Relaxed structures from a DFT study of Zr on Mo's site at the 1/2⟨111⟩ 71° mixed dislocation in Mo (Im-3m)

They can include metastable forms and reference structures, such as a clean host or a free molecule. Learned potentials proposed many of the starting structures, and made any amorphous part.

The defect in the dipole's cell (Mo608Zr), relaxed in PBEsol with the first 426 atoms held:
609
Lattice="37.2058 0 -0.4518 1.2365 31.0146 0.4354 0 0 8.1315" pbc="T T T"
Mo 36.503 13.11 -0.17
Mo 32.739 15.192 -0.154
Mo 25.064 1.937 -0.149
Mo 32.927 1.933 -0.083
Mo 28.993 4.07 -0.117
Mo 36.82 4.25 -0.085
Mo 21.181 4.267 -0.144
Mo 25.13 6.333 -0.12
Mo 32.86 6.316 -0.112
Mo 17.371 6.608 -0.111
Mo 28.992 8.49 -0.117
Mo 36.648 8.634 -0.127
Mo 21.357 8.67 -0.1
Mo 32.789 10.741 -0.128
Mo 25.204 10.775 -0.101
Mo 28.992 12.929 -0.115
Mo 21.506 13.174 -0.055
Mo 25.257 15.262 -0.067
Mo 13.905 9.036 0.001
Mo 17.725 11.089 -0.047
Mo 21.602 17.72 0.013
Mo 25.364 19.785 -0.009
Mo 10.41 11.468 0.111
Mo 25.914 24.302 0.098
Mo 22.092 26.64 0.133
Mo 6.924 9.01 0.228
Mo 2.95 15.581 0.2
Mo 26.207 28.594 0.22
Mo 22.271 30.952 0.219
Mo 3.434 6.584 0.337
Mo 3.089 11.046 0.273
Mo 30.236 26.26 0.323
Mo 30.23 30.675 0.32
Mo 3.693 2.279 0.429
Mo 7.634 4.643 0.438
Mo 34.261 28.602 0.422
Mo 38.205 30.953 0.424
Mo 34.562 24.32 0.545
Mo 11.747 2.535 0.604
Mo 19.779 2.158 0.719
Mo 15.888 4.507 0.737
Mo 11.963 6.821 0.708
Mo 35.222 15.301 0.719
Mo 35.098 19.82 0.652
Mo 31.366 21.813 0.748
Mo 27.685 1.873 0.775
Mo 35.569 2.031 0.842
Mo 31.592 4.093 0.797
Mo 23.794 4.17 0.767
Mo 27.705 6.286 0.785
Mo 35.445 6.386 0.794
Mo 19.969 6.503 0.786
Mo 31.546 8.502 0.784
Mo 23.896 8.584 0.795
Mo 16.336 8.886 0.841
Mo 27.727 10.72 0.792
Mo 35.31 10.815 0.764
Mo 20.198 10.967 0.831
Mo 31.505 12.939 0.774
Mo 23.987 13.062 0.827
Mo 27.742 15.172 0.808
Mo 31.481 17.376 0.753
Mo 27.792 19.628 0.838
Mo 20.321 15.509 0.894
Mo 24.059 17.587 0.887
Mo 24.305 22.133 0.948
Mo 9.275 9.206 1.041
Mo 12.848 11.391 0.952
Mo 1.182 26.657 0.961
Mo 5.542 11.198 1.137
Mo 1.664 17.777 1.082
Mo 28.678 24.198 1.081
Mo 24.753 26.512 1.052
Mo 20.862 28.861 1.069
Mo 24.936 30.825 1.146
Mo 6.079 6.699 1.244
Mo 1.978 8.735 1.219
Mo 1.771 13.242 1.159
Mo 28.894 28.484 1.185
Mo 2.253 4.361 1.279
Mo 32.871 30.719 1.268
Mo 2.436 0.066 1.365
Mo 6.379 2.417 1.367
Mo 33.007 26.376 1.351
Mo 36.948 28.74 1.36
Mo 10.405 4.759 1.465
Mo 37.551 19.973 1.516
Mo 37.207 24.435 1.452
Mo 18.37 0.067 1.57
Mo 22.428 2.039 1.639
Mo 14.434 2.425 1.569
Mo 37.691 15.438 1.589
Mo 33.953 17.482 1.607
Mo 33.717 22.009 1.561
Mo 30.302 1.872 1.702
Mo 26.396 4.1 1.68
Mo 34.199 4.157 1.712
Mo 18.549 4.379 1.656
Mo 30.28 6.28 1.691
Mo 22.553 6.41 1.687
Mo 14.726 6.717 1.691
Mo 26.442 8.519 1.693
Mo 34.1 8.553 1.686
Mo 18.83 8.77 1.719
Mo 30.258 10.707 1.687
Mo 22.694 10.862 1.719
Mo 26.483 12.975 1.71
Mo 34.012 13.005 1.66
Mo 30.241 15.144 1.683
Mo 30.231 19.551 1.678
Mo 15.277 11.234 1.798
Mo 19.039 13.299 1.776
Mo 22.786 15.382 1.77
Mo 26.517 17.452 1.752
Mo 22.916 19.93 1.836
Mo 26.736 21.983 1.788
Mo 11.562 9.219 1.891
Mo 23.269 24.411 1.9
Mo 7.973 11.368 1.982
Mo 4.231 13.387 2.03
Mo 27.464 26.366 2.005
Mo 23.527 28.731 1.992
Mo 0.83 6.478 2.149
Mo 4.482 8.855 2.097
Mo 0.609 10.919 2.105
Mo 27.591 30.718 2.084
Mo 1.02 2.149 2.216
Mo 4.919 4.491 2.198
Mo 8.834 6.815 2.218
Mo 31.571 28.487 2.169
Mo 35.532 30.827 2.206
Mo 9.07 2.532 2.331
Mo 31.807 24.203 2.282
Mo 35.722 26.528 2.302
Mo 36.159 22.164 2.403
Mo 17.114 2.289 2.507
Mo 13.177 4.653 2.495
Mo 36.503 13.11 2.54
Mo 36.41 17.632 2.47
Mo 32.668 19.651 2.517
Mo 25.064 1.937 2.562
Mo 32.927 1.933 2.628
Mo 28.993 4.07 2.593
Mo 36.82 4.25 2.625
Mo 21.181 4.267 2.567
Mo 25.13 6.333 2.59
Mo 32.86 6.316 2.599
Mo 17.371 6.608 2.6
Mo 28.992 8.49 2.594
Mo 36.648 8.634 2.584
Mo 21.357 8.67 2.61
Mo 32.789 10.741 2.583
Mo 25.204 10.775 2.61
Mo 28.992 12.929 2.596
Mo 32.739 15.192 2.556
Mo 25.257 15.262 2.644
Mo 28.991 17.365 2.607
Mo 29.079 21.8 2.609
Mo 13.905 9.036 2.712
Mo 17.725 11.089 2.663
Mo 21.506 13.174 2.656
Mo 21.602 17.72 2.723
Mo 25.364 19.785 2.702
Mo 2.414 28.87 2.735
Mo 10.41 11.467 2.822
Mo 25.915 24.302 2.808
Mo 22.092 26.64 2.843
Mo 6.924 9.01 2.939
Mo 2.95 15.581 2.911
Mo 26.207 28.594 2.931
Mo 22.271 30.952 2.93
Mo 3.434 6.584 3.047
Mo 3.089 11.046 2.983
Mo 30.236 26.26 3.034
Mo 30.23 30.675 3.031
Mo 3.693 2.279 3.139
Mo 7.634 4.643 3.148
Mo 34.261 28.602 3.132
Mo 38.205 30.953 3.135
Mo 11.747 2.535 3.315
Mo 34.562 24.32 3.256
Mo 19.779 2.158 3.43
Mo 15.888 4.507 3.448
Mo 11.963 6.821 3.419
Mo 35.222 15.301 3.429
Mo 35.098 19.82 3.363
Mo 27.685 1.873 3.485
Mo 31.592 4.093 3.508
Mo 23.794 4.17 3.477
Mo 27.705 6.286 3.495
Mo 35.445 6.386 3.505
Mo 19.969 6.503 3.497
Mo 31.546 8.502 3.495
Mo 23.896 8.584 3.505
Mo 27.727 10.72 3.502
Mo 35.31 10.815 3.475
Mo 20.198 10.967 3.542
Mo 31.505 12.939 3.485
Mo 23.987 13.062 3.537
Mo 27.742 15.172 3.518
Mo 31.481 17.376 3.464
Mo 27.792 19.628 3.548
Mo 31.366 21.813 3.458
Mo 35.569 2.031 3.553
Mo 16.336 8.886 3.552
Mo 20.321 15.509 3.605
Mo 24.059 17.587 3.598
Mo 12.848 11.391 3.662
Mo 24.305 22.133 3.658
Mo 1.182 26.657 3.671
Mo 9.274 9.205 3.752
Mo 5.542 11.198 3.848
Mo 1.664 17.777 3.792
Mo 28.677 24.197 3.791
Mo 24.753 26.512 3.762
Mo 20.862 28.861 3.78
Mo 1.978 8.735 3.929
Mo 1.771 13.242 3.869
Mo 28.894 28.484 3.895
Mo 24.936 30.825 3.857
Mo 2.253 4.361 3.99
Mo 6.079 6.699 3.954
Mo 32.871 30.719 3.978
Mo 2.436 0.066 4.075
Mo 6.379 2.417 4.078
Mo 33.007 26.376 4.062
Mo 36.948 28.74 4.071
Mo 10.405 4.759 4.176
Mo 37.551 19.973 4.227
Mo 37.207 24.435 4.163
Mo 18.37 0.067 4.28
Mo 22.428 2.039 4.349
Mo 14.434 2.425 4.279
Mo 37.691 15.438 4.299
Mo 33.953 17.482 4.318
Mo 33.717 22.009 4.271
Mo 30.302 1.872 4.413
Mo 26.396 4.1 4.39
Mo 34.199 4.157 4.423
Mo 18.549 4.379 4.367
Mo 30.28 6.28 4.402
Mo 22.553 6.41 4.398
Mo 14.726 6.717 4.402
Mo 26.442 8.519 4.404
Mo 34.1 8.553 4.396
Mo 18.83 8.77 4.429
Mo 30.258 10.707 4.397
Mo 22.694 10.862 4.429
Mo 26.483 12.975 4.42
Mo 34.012 13.005 4.37
Mo 30.241 15.144 4.393
Mo 30.231 19.551 4.388
Mo 15.277 11.234 4.509
Mo 19.039 13.299 4.487
Mo 22.786 15.382 4.48
Mo 26.517 17.452 4.462
Mo 22.916 19.93 4.547
Mo 26.736 21.983 4.498
Mo 11.562 9.219 4.602
Mo 23.269 24.411 4.61
Mo 7.973 11.368 4.693
Mo 4.231 13.387 4.741
Mo 27.464 26.366 4.715
Mo 23.527 28.731 4.703
Mo 4.482 8.855 4.808
Mo 0.609 10.919 4.816
Mo 27.591 30.718 4.794
Mo 1.02 2.149 4.926
Mo 4.919 4.491 4.909
Mo 0.83 6.478 4.86
Mo 8.834 6.815 4.928
Mo 31.571 28.487 4.879
Mo 35.532 30.827 4.917
Mo 9.07 2.532 5.041
Mo 31.806 24.204 4.992
Mo 35.722 26.528 5.012
Mo 36.159 22.164 5.113
Mo 17.114 2.289 5.218
Mo 13.177 4.653 5.205
Mo 36.41 17.632 5.18
Mo 32.668 19.651 5.228
Mo 25.064 1.937 5.272
Mo 32.927 1.933 5.338
Mo 28.993 4.07 5.304
Mo 36.82 4.25 5.336
Mo 21.181 4.267 5.277
Mo 25.13 6.333 5.301
Mo 32.86 6.316 5.309
Mo 17.371 6.608 5.31
Mo 28.992 8.49 5.304
Mo 36.648 8.634 5.294
Mo 21.357 8.67 5.321
Mo 32.788 10.741 5.293
Mo 25.204 10.775 5.32
Mo 28.992 12.929 5.307
Mo 36.503 13.11 5.251
Mo 32.739 15.192 5.267
Mo 28.991 17.365 5.318
Mo 29.079 21.8 5.319
Mo 13.905 9.036 5.422
Mo 17.725 11.089 5.374
Mo 21.506 13.174 5.366
Mo 25.257 15.262 5.354
Mo 21.602 17.721 5.434
Mo 25.364 19.785 5.412
Mo 2.414 28.87 5.445
Mo 10.41 11.467 5.532
Mo 25.914 24.302 5.519
Mo 6.924 9.01 5.649
Mo 2.95 15.581 5.621
Mo 22.092 26.64 5.554
Mo 26.207 28.594 5.641
Mo 22.271 30.952 5.64
Mo 3.089 11.046 5.694
Mo 30.235 26.26 5.744
Mo 30.23 30.675 5.741
Mo 3.693 2.279 5.85
Mo 3.434 6.584 5.758
Mo 34.261 28.602 5.843
Mo 38.205 30.953 5.845
Mo 7.634 4.642 5.859
Mo 11.747 2.535 6.025
Mo 34.561 24.32 5.966
Mo 19.779 2.158 6.14
Mo 11.963 6.821 6.129
Mo 35.222 15.301 6.14
Mo 35.098 19.82 6.073
Mo 27.685 1.873 6.196
Mo 31.592 4.093 6.218
Mo 23.794 4.17 6.188
Mo 15.888 4.507 6.158
Mo 27.705 6.286 6.206
Mo 35.445 6.386 6.215
Mo 19.969 6.503 6.207
Mo 31.546 8.502 6.205
Mo 23.896 8.584 6.216
Mo 27.727 10.72 6.213
Mo 35.31 10.815 6.185
Mo 31.505 12.939 6.195
Mo 23.987 13.062 6.248
Mo 27.742 15.172 6.229
Mo 31.481 17.376 6.174
Mo 31.366 21.813 6.169
Mo 35.569 2.031 6.263
Mo 16.336 8.886 6.262
Mo 20.198 10.967 6.252
Mo 20.321 15.509 6.315
Mo 24.059 17.587 6.308
Mo 27.792 19.628 6.259
Mo 12.848 11.39 6.373
Mo 24.305 22.133 6.369
Mo 1.182 26.657 6.382
Mo 9.274 9.206 6.463
Mo 1.664 17.777 6.503
Mo 28.677 24.197 6.502
Mo 24.753 26.512 6.473
Mo 20.862 28.861 6.49
Mo 1.978 8.735 6.64
Mo 5.542 11.198 6.558
Mo 1.771 13.242 6.58
Mo 28.894 28.484 6.606
Mo 24.936 30.826 6.567
Mo 2.253 4.361 6.7
Mo 6.079 6.699 6.665
Mo 32.871 30.719 6.689
Mo 2.436 0.066 6.786
Mo 6.379 2.417 6.789
Mo 33.007 26.376 6.772
Mo 36.948 28.74 6.781
Mo 10.405 4.758 6.887
Mo 37.551 19.973 6.937
Mo 37.207 24.435 6.873
Mo 18.37 0.067 6.991
Mo 14.434 2.425 6.99
Mo 37.691 15.438 7.009
Mo 33.953 17.482 7.028
Mo 33.717 22.009 6.981
Mo 30.302 1.872 7.124
Mo 22.428 2.039 7.06
Mo 26.396 4.1 7.101
Mo 34.199 4.157 7.134
Mo 18.549 4.379 7.078
Mo 30.28 6.28 7.113
Mo 22.553 6.41 7.109
Mo 14.726 6.717 7.113
Mo 26.442 8.519 7.115
Mo 34.1 8.553 7.107
Mo 18.83 8.77 7.14
Mo 30.258 10.707 7.108
Mo 22.694 10.862 7.14
Mo 26.483 12.975 7.131
Mo 34.012 13.005 7.081
Mo 30.241 15.144 7.104
Mo 30.231 19.551 7.098
Mo 15.277 11.234 7.22
Mo 19.039 13.299 7.198
Mo 22.786 15.382 7.191
Mo 26.517 17.452 7.172
Mo 26.736 21.983 7.208
Mo 11.562 9.219 7.313
Mo 22.916 19.93 7.257
Mo 23.269 24.411 7.32
Mo 7.973 11.368 7.404
Mo 27.464 26.366 7.425
Mo 23.527 28.731 7.413
Mo 4.482 8.855 7.519
Mo 0.609 10.919 7.527
Mo 4.231 13.387 7.452
Mo 27.591 30.718 7.504
Mo 1.02 2.149 7.637
Mo 4.919 4.491 7.62
Mo 0.83 6.478 7.571
Mo 8.834 6.815 7.639
Mo 31.571 28.487 7.589
Mo 35.532 30.827 7.627
Mo 31.807 24.204 7.702
Mo 35.722 26.528 7.722
Mo 9.07 2.532 7.752
Mo 36.159 22.164 7.823
Mo 17.114 2.289 7.929
Mo 13.177 4.653 7.916
Mo 36.41 17.632 7.89
Mo 32.668 19.651 7.938
Mo 28.991 17.365 8.028
Mo 29.078 21.8 8.029
Mo 2.414 28.87 8.156
Mo 14.124 13.564 0.038
Mo 17.857 15.635 0.019
Mo 10.399 15.869 0.105
Mo 21.812 22.249 0.07
Mo 6.688 13.535 0.182
Mo 7.769 0.302 0.521
Mo 15.707 0.196 0.643
Mo 16.583 13.43 0.902
Mo 5.07 28.989 0.946
Mo 9.159 13.64 1.036
Mo 12.899 15.843 0.981
Mo 16.657 17.954 0.962
Mo 9.131 18.069 1.009
Mo 20.445 20.051 0.958
Mo 5.328 20.202 1.025
Mo 12.935 20.258 0.981
Mo 1.454 22.283 1.022
Mo 16.758 22.434 0.988
Mo 9.05 22.514 0.988
Mo 20.674 24.515 1.002
Mo 5.193 24.633 0.995
Mo 12.961 24.773 0.988
Mo 9.043 26.936 0.985
Mo 16.85 26.851 1.022
Mo 12.957 29.148 1.015
Mo 5.418 15.716 1.07
Mo 10.411 0.346 1.469
Mo 19.137 17.843 1.843
Mo 11.65 13.651 1.893
Mo 7.902 15.824 1.943
Mo 15.385 15.755 1.855
Mo 11.65 18.078 1.903
Mo 15.447 20.237 1.89
Mo 7.843 20.271 1.917
Mo 19.286 22.349 1.889
Mo 3.992 22.384 1.915
Zr 11.649 22.531 1.906
Mo 7.77 24.708 1.9
Mo 15.522 24.691 1.909
Mo 3.818 26.77 1.873
Mo 19.463 26.753 1.932
Mo 11.648 26.96 1.906
Mo 7.713 29.088 1.872
Mo 15.579 29.084 1.937
Mo 4.136 17.906 1.959
Mo 5.107 0.194 2.292
Mo 13.051 0.303 2.416
Mo 14.124 13.565 2.748
Mo 17.857 15.635 2.729
Mo 10.399 15.871 2.816
Mo 6.627 18.011 2.839
Mo 14.164 18.032 2.795
Mo 2.824 20.099 2.846
Mo 17.951 20.155 2.78
Mo 10.364 20.272 2.829
Mo 21.814 22.249 2.78
Mo 6.529 22.464 2.819
Mo 14.245 22.496 2.822
Mo 2.603 24.541 2.802
Mo 18.092 24.61 2.811
Mo 10.335 24.778 2.824
Mo 6.439 26.864 2.786
Mo 14.251 26.929 2.826
Mo 10.339 29.15 2.796
Mo 6.687 13.534 2.892
Mo 18.215 28.982 2.86
Mo 7.769 0.302 3.231
Mo 15.706 0.195 3.354
Mo 16.582 13.431 3.612
Mo 9.159 13.64 3.746
Mo 12.9 15.84 3.692
Mo 16.658 17.952 3.673
Mo 9.137 18.08 3.721
Mo 20.446 20.051 3.667
Mo 5.326 20.202 3.736
Mo 12.923 20.282 3.719
Mo 1.456 22.283 3.733
Mo 16.746 22.435 3.7
Mo 9.077 22.516 3.727
Mo 20.675 24.516 3.712
Mo 5.191 24.634 3.706
Mo 12.946 24.749 3.727
Mo 9.049 26.927 3.698
Mo 16.852 26.853 3.733
Mo 5.07 28.989 3.656
Mo 12.958 29.151 3.725
Mo 5.418 15.716 3.78
Mo 10.411 0.346 4.179
Mo 11.65 13.651 4.604
Mo 15.387 15.752 4.567
Mo 19.137 17.843 4.555
Mo 11.654 18.077 4.618
Mo 15.445 20.233 4.604
Mo 7.841 20.274 4.632
Mo 19.292 22.349 4.599
Mo 3.989 22.384 4.627
Mo 7.768 24.705 4.615
Mo 15.52 24.695 4.624
Mo 3.819 26.769 4.584
Mo 19.463 26.753 4.643
Mo 11.652 26.96 4.62
Mo 7.71 29.092 4.582
Mo 15.58 29.086 4.649
Mo 7.899 15.82 4.653
Mo 4.137 17.906 4.67
Mo 11.649 22.529 4.665
Mo 5.108 0.193 5.003
Mo 13.051 0.305 5.126
Mo 17.858 15.634 5.439
Mo 14.124 13.563 5.458
Mo 10.398 15.87 5.525
Mo 6.628 18.01 5.548
Mo 14.163 18.035 5.505
Mo 17.952 20.156 5.488
Mo 10.377 20.299 5.524
Mo 21.812 22.249 5.491
Mo 6.532 22.464 5.529
Mo 14.214 22.499 5.517
Mo 2.601 24.541 5.512
Mo 18.093 24.609 5.52
Mo 10.353 24.751 5.52
Mo 6.439 26.866 5.494
Mo 14.25 26.927 5.535
Mo 10.337 29.151 5.505
Mo 6.688 13.535 5.603
Mo 2.823 20.098 5.556
Mo 18.216 28.982 5.57
Mo 7.769 0.303 5.942
Mo 15.706 0.195 6.065
Mo 16.582 13.43 6.323
Mo 12.901 15.842 6.404
Mo 16.656 17.953 6.386
Mo 9.132 18.071 6.431
Mo 20.446 20.05 6.379
Mo 5.327 20.203 6.448
Mo 12.921 20.286 6.417
Mo 1.456 22.283 6.444
Mo 16.755 22.434 6.41
Mo 9.081 22.516 6.424
Mo 20.676 24.516 6.424
Mo 5.192 24.632 6.418
Mo 12.944 24.745 6.424
Mo 9.044 26.934 6.408
Mo 16.85 26.853 6.445
Mo 5.069 28.989 6.368
Mo 12.958 29.149 6.437
Mo 9.159 13.639 6.457
Mo 5.417 15.715 6.492
Mo 10.411 0.346 6.889
Mo 11.65 13.651 7.313
Mo 15.387 15.751 7.277
Mo 19.137 17.843 7.264
Mo 11.646 18.078 7.319
Mo 15.449 20.24 7.306
Mo 7.845 20.268 7.334
Mo 19.289 22.349 7.309
Mo 3.986 22.384 7.337
Mo 11.649 22.529 7.278
Mo 7.772 24.711 7.316
Mo 15.524 24.688 7.326
Mo 3.819 26.769 7.294
Mo 11.644 26.96 7.323
Mo 7.712 29.09 7.291
Mo 7.9 15.821 7.363
Mo 4.137 17.907 7.38
Mo 19.462 26.753 7.353
Mo 15.582 29.088 7.359
Mo 5.108 0.193 7.714
Mo 13.051 0.304 7.838
Mo 14.158 18.044 8.214
Mo 17.953 20.155 8.2
Mo 10.376 20.295 8.222
Mo 6.542 22.465 8.239
Mo 14.218 22.498 8.215
Mo 2.602 24.541 8.224
Mo 18.094 24.61 8.232
Mo 10.351 24.755 8.216
Mo 6.437 26.866 8.207
Mo 14.245 26.92 8.244
Mo 10.338 29.152 8.217
Mo 6.626 18.01 8.26
Mo 2.824 20.099 8.268
Mo 18.215 28.982 8.282

The defect in the perfect supercell (Mo215Zr), relaxed in PBEsol with the first 36 atoms held:
216
Lattice="20.444 0 -0.9035 11.4997 19.9182 0 0 0 8.1315" pbc="T T T"
Mo 7.667 8.853 0
Mo 11.5 11.066 0
Mo 23 13.279 0
Mo 19.166 15.492 0
Mo 10.222 8.853 0.904
Mo 6.389 11.066 0.904
Mo 17.889 13.279 0.904
Mo 21.722 15.492 0.904
Mo 8.944 6.639 1.807
Mo 8.944 11.066 1.807
Mo 20.444 13.279 1.807
Mo 20.444 17.705 1.807
Mo 7.667 8.853 2.711
Mo 11.5 11.066 2.711
Mo 23 13.279 2.711
Mo 19.166 15.492 2.711
Mo 10.222 8.853 3.614
Mo 6.389 11.066 3.614
Mo 17.889 13.279 3.614
Mo 21.722 15.492 3.614
Mo 8.944 6.639 4.518
Mo 8.944 11.066 4.518
Mo 20.444 13.279 4.518
Mo 20.444 17.705 4.518
Mo 7.667 8.853 5.421
Mo 11.5 11.066 5.421
Mo 23 13.279 5.421
Mo 19.166 15.492 5.421
Mo 10.222 8.853 6.325
Mo 6.389 11.066 6.325
Mo 17.889 13.279 6.325
Mo 21.722 15.492 6.325
Mo 8.944 6.639 7.228
Mo 8.944 11.066 7.228
Mo 20.444 13.279 7.228
Mo 20.444 17.705 7.228
Mo 7.668 0 0
Mo 3.845 2.213 -0.006
Mo 11.499 2.213 0
Zr 19.166 2.213 0
Mo 7.668 4.427 0
Mo 15.323 4.432 0
Mo 3.836 6.643 0.001
Mo 11.497 6.641 0
Mo 19.166 6.65 0
Mo 15.332 8.854 0.001
Mo 23 8.854 0
Mo 19.167 11.068 0
Mo 7.666 13.277 0
Mo 15.335 13.277 0
Mo 11.501 15.489 0.001
Mo 26.832 15.491 0
Mo 15.335 17.703 0
Mo 22.998 17.704 0
Mo 26.823 19.913 0.001
Mo 10.221 0 0.903
Mo 6.389 2.213 0.904
Mo 14.044 2.213 0.91
Mo 2.565 4.432 0.903
Mo 10.221 4.427 0.903
Mo 17.866 4.465 0.919
Mo 6.391 6.641 0.904
Mo 14.053 6.642 0.903
Mo 21.727 6.649 0.909
Mo 17.888 8.856 0.903
Mo 14.054 11.068 0.904
Mo 21.723 11.068 0.904
Mo 10.222 13.277 0.903
Mo 25.554 13.277 0.903
Mo 14.056 15.49 0.903
Mo 10.222 17.695 0.903
Mo 17.891 17.704 0.904
Mo 25.553 17.702 0.903
Mo 14.065 19.913 0.903
Mo 29.365 19.879 0.92
Mo 5.113 -0.001 1.806
Mo 12.773 -0.002 1.808
Mo 1.323 2.214 1.822
Mo 8.945 2.213 1.807
Mo 16.593 2.213 1.819
Mo 5.113 4.428 1.806
Mo 12.772 4.428 1.808
Mo 20.454 4.442 1.819
Mo 16.611 6.639 1.804
Mo 5.112 8.855 1.807
Mo 12.776 8.854 1.806
Mo 20.445 8.858 1.808
Mo 16.611 11.068 1.807
Mo 24.278 11.067 1.808
Mo 12.778 13.277 1.807
Mo 8.944 15.489 1.806
Mo 16.612 15.49 1.807
Mo 24.276 15.491 1.806
Mo 12.783 17.695 1.812
Mo 28.11 17.705 1.803
Mo 7.668 0 2.71
Mo 3.832 2.214 2.707
Mo 11.495 2.213 2.711
Mo 7.668 4.427 2.71
Mo 15.321 4.429 2.715
Mo 3.837 6.644 2.711
Mo 11.498 6.641 2.711
Mo 19.17 6.651 2.715
Mo 15.33 8.859 2.71
Mo 23.002 8.857 2.711
Mo 19.167 11.067 2.711
Mo 7.667 13.277 2.709
Mo 15.333 13.279 2.711
Mo 11.5 15.488 2.711
Mo 26.829 15.486 2.71
Mo 15.337 17.702 2.711
Mo 22.998 17.704 2.711
Mo 11.508 19.902 2.723
Mo 26.821 19.915 2.715
Mo 19.165 2.213 2.759
Mo 10.22 -0.001 3.614
Mo 6.394 2.213 3.614
Mo 14.047 2.213 3.618
Mo 2.563 4.436 3.618
Mo 10.219 4.427 3.614
Mo 17.881 4.439 3.616
Mo 6.39 6.641 3.615
Mo 14.053 6.643 3.612
Mo 21.727 6.649 3.619
Mo 17.887 8.856 3.612
Mo 14.055 11.067 3.614
Mo 21.723 11.069 3.614
Mo 10.222 13.277 3.615
Mo 25.555 13.279 3.614
Mo 14.058 15.488 3.615
Mo 10.225 17.694 3.618
Mo 17.89 17.704 3.615
Mo 25.553 17.701 3.612
Mo 14.063 19.91 3.618
Mo 29.381 19.906 3.615
Mo 5.115 0 4.515
Mo 12.774 0 4.52
Mo 1.292 2.213 4.518
Mo 8.944 2.213 4.518
Mo 16.596 2.213 4.516
Mo 5.115 4.427 4.515
Mo 12.773 4.426 4.52
Mo 20.451 4.439 4.516
Mo 16.606 6.647 4.513
Mo 5.113 8.855 4.518
Mo 12.775 8.855 4.518
Mo 20.447 8.856 4.52
Mo 16.611 11.068 4.518
Mo 24.278 11.066 4.518
Mo 12.777 13.277 4.518
Mo 8.942 15.489 4.515
Mo 16.613 15.49 4.517
Mo 24.275 15.49 4.518
Mo 12.782 17.698 4.522
Mo 28.105 17.696 4.513
Mo 7.669 -0.001 5.421
Mo 3.841 2.213 5.417
Mo 11.494 2.213 5.421
Mo 19.167 2.214 5.372
Mo 7.668 4.427 5.421
Mo 15.326 4.435 5.417
Mo 3.836 6.644 5.423
Mo 11.498 6.641 5.421
Mo 19.163 6.651 5.417
Mo 15.331 8.857 5.421
Mo 23.003 8.859 5.422
Mo 19.167 11.068 5.421
Mo 7.666 13.276 5.421
Mo 15.333 13.278 5.421
Mo 11.501 15.489 5.423
Mo 26.831 15.488 5.42
Mo 15.335 17.701 5.423
Mo 22.998 17.704 5.421
Mo 11.507 19.906 5.419
Mo 26.825 19.909 5.417
Mo 10.22 0 6.325
Mo 6.394 2.213 6.324
Mo 14.057 2.213 6.328
Mo 2.567 4.429 6.32
Mo 10.22 4.426 6.325
Mo 17.88 4.442 6.312
Mo 6.39 6.641 6.324
Mo 14.052 6.643 6.324
Mo 21.722 6.64 6.328
Mo 17.888 8.857 6.324
Mo 14.055 11.066 6.324
Mo 21.722 11.068 6.326
Mo 10.222 13.278 6.324
Mo 25.555 13.278 6.324
Mo 14.059 15.486 6.325
Mo 10.218 17.694 6.32
Mo 17.89 17.704 6.324
Mo 25.552 17.701 6.324
Mo 14.067 19.916 6.32
Mo 29.378 19.903 6.312
Mo 5.116 -0.002 7.227
Mo 12.775 -0.001 7.229
Mo 1.295 2.214 7.216
Mo 8.943 2.213 7.229
Mo 16.566 2.213 7.212
Mo 5.115 4.428 7.227
Mo 12.775 4.428 7.229
Mo 20.467 4.465 7.212
Mo 16.605 6.649 7.223
Mo 5.113 8.854 7.229
Mo 12.776 8.854 7.228
Mo 20.445 8.856 7.229
Mo 16.61 11.068 7.228
Mo 24.279 11.068 7.229
Mo 12.778 13.277 7.229
Mo 8.943 15.487 7.227
Mo 16.613 15.49 7.229
Mo 24.276 15.49 7.228
Mo 12.777 17.706 7.231
Mo 28.105 17.695 7.223
Mo 11.523 19.88 8.115
